Relaxed surfaces of SnILiO6 (P312)

Miller indices refer to the conventional cell with roughly a = 4.9 Å, c = 4.5 Å. A slab's termination, or an adsorbate's site, needn't be the most stable one. Unless it was free, the lattice is the bulk crystal's, which may come from another functional.

A (11-22) slab (7 I, 7 Li, 42 O and 7 Sn atoms), relaxed in r2SCAN+rVV10:
63
Lattice="6.6525 0 0 0 8.5374 0 0 0 26.7896" pbc="T T F"
O 0.532 0.394 7.108
O 1.647 1.124 7.673
O 1.857 6.928 8.179
I 6.638 7.146 8.197
O 4.572 7.247 8.344
Li 6.502 1.521 8.457
O 4.373 1.569 8.639
Sn 3.077 8.495 8.582
O 4.186 4.23 8.753
O 6.529 5.676 9.478
O 6.586 8.411 9.624
O 6.371 2.918 9.684
Li 4.48 5.799 9.763
I 4.451 2.943 9.952
O 2.523 2.794 10.224
Sn 1.139 4.303 10.233
O 2.565 5.774 10.479
O 2.512 8.477 10.54
O 4.638 1.534 11.246
O 4.614 4.178 11.378
O 4.539 7.095 11.39
Sn 6.008 8.522 11.634
Li 2.723 1.427 11.728
I 2.69 7.104 11.795
O 0.814 7.062 11.991
O 0.722 1.494 12.054
O 0.644 4.183 12.165
O 2.695 2.787 13.094
O 2.809 5.768 13.095
O 2.825 8.449 13.094
I 0.848 2.783 13.395
Sn 4.175 4.222 13.395
Li 0.848 5.682 13.395
O 5.655 2.787 13.696
O 5.54 5.768 13.695
O 5.524 8.449 13.696
O 1.052 4.183 14.624
O 0.975 1.494 14.736
O 0.883 7.062 14.799
I 5.659 7.104 14.995
Li 5.626 1.427 15.062
Sn 2.341 8.522 15.155
O 3.735 4.178 15.412
O 3.81 7.095 15.4
O 3.711 1.534 15.544
O 5.838 8.477 16.25
O 5.784 5.774 16.311
O 5.827 2.794 16.566
Sn 0.558 4.303 16.557
I 3.898 2.943 16.837
Li 3.869 5.799 17.026
O 1.979 2.918 17.106
O 1.764 8.411 17.166
O 1.821 5.676 17.312
O 4.164 4.23 18.036
O 3.977 1.569 18.151
Sn 5.272 8.495 18.208
Li 1.847 1.521 18.333
O 3.778 7.247 18.445
O 6.492 6.928 18.611
I 1.712 7.146 18.593
O 0.05 1.124 19.117
O 1.165 0.394 19.682

A (11-22) slab (11 I, 11 Li, 66 O and 11 Sn atoms), relaxed in r2SCAN+rVV10 with the first 33 atoms held:
99
Lattice="6.6525 0 0 0 8.5374 0 0 0 33.4101" pbc="T T F"
O 5.643 2.824 13.656
O 5.556 5.782 13.735
O 5.528 8.469 13.76
O 0.968 1.513 14.71
O 0.996 4.2 14.684
O 0.88 7.093 14.789
Sn 2.349 0 15.05
Li 5.675 1.423 15.05
I 5.675 7.114 15.05
O 3.817 7.093 15.311
O 3.73 1.513 15.39
O 3.701 4.2 15.416
O 5.822 8.469 16.339
O 5.706 2.824 16.444
O 5.794 5.782 16.365
I 3.849 2.846 16.705
Sn 0.523 4.269 16.705
Li 3.849 5.692 16.705
O 1.991 2.824 16.966
O 1.904 5.782 17.045
O 1.875 8.469 17.071
O 3.968 1.513 18.02
O 3.996 4.2 17.994
O 3.88 7.093 18.099
Sn 5.349 0 18.36
Li 2.023 1.423 18.36
I 2.023 7.114 18.36
O 0.165 7.093 18.621
O 0.078 1.513 18.7
O 0.049 4.2 18.726
O 2.17 8.469 19.65
O 2.142 5.782 19.675
O 2.054 2.824 19.755
O 0.525 0.431 7.114
O 1.644 1.161 7.669
O 1.855 6.964 8.175
I 6.635 7.184 8.209
O 4.568 7.276 8.346
Li 6.504 1.548 8.469
O 4.375 1.602 8.634
Sn 3.078 8.53 8.565
O 4.191 4.259 8.743
O 6.529 5.706 9.484
O 6.578 8.442 9.64
O 6.37 2.947 9.688
Li 4.488 5.827 9.759
I 4.45 2.975 9.946
O 2.521 2.83 10.218
Sn 1.131 4.33 10.239
O 2.565 5.803 10.46
O 2.512 8.508 10.52
O 4.627 1.57 11.245
O 4.614 4.222 11.362
O 4.545 7.13 11.398
Sn 6.005 0.031 11.671
Li 2.706 1.475 11.714
I 2.689 7.132 11.767
O 0.817 7.102 11.994
O 0.718 1.549 12.058
O 0.647 4.242 12.177
O 2.837 8.496 13.044
O 2.688 2.85 13.097
O 2.807 5.805 13.079
I 0.84 2.843 13.412
Sn 4.186 4.271 13.376
Li 0.85 5.714 13.422
I 0.205 2.843 19.998
Sn 3.512 4.271 20.034
Li 0.195 5.714 19.989
O 5.01 2.85 20.313
O 4.891 5.805 20.331
O 4.861 8.496 20.366
O 0.398 4.242 21.233
O 0.327 1.549 21.352
O 0.228 7.102 21.416
I 5.009 7.132 21.643
Sn 1.693 0.031 21.739
Li 4.992 1.475 21.696
O 3.084 4.222 22.048
O 3.153 7.13 22.012
O 3.07 1.57 22.165
O 5.186 8.508 22.89
O 5.132 5.803 22.95
O 5.177 2.83 23.192
Sn 6.566 4.33 23.171
I 3.247 2.975 23.464
O 1.328 2.947 23.722
Li 3.21 5.827 23.651
O 1.12 8.442 23.77
O 1.169 5.706 23.926
O 3.507 4.259 24.667
O 3.323 1.602 24.776
Sn 4.62 8.53 24.845
Li 1.194 1.548 24.941
O 3.13 7.276 25.064
O 5.843 6.964 25.235
I 1.062 7.184 25.201
O 6.054 1.161 25.741
O 0.52 0.431 26.297
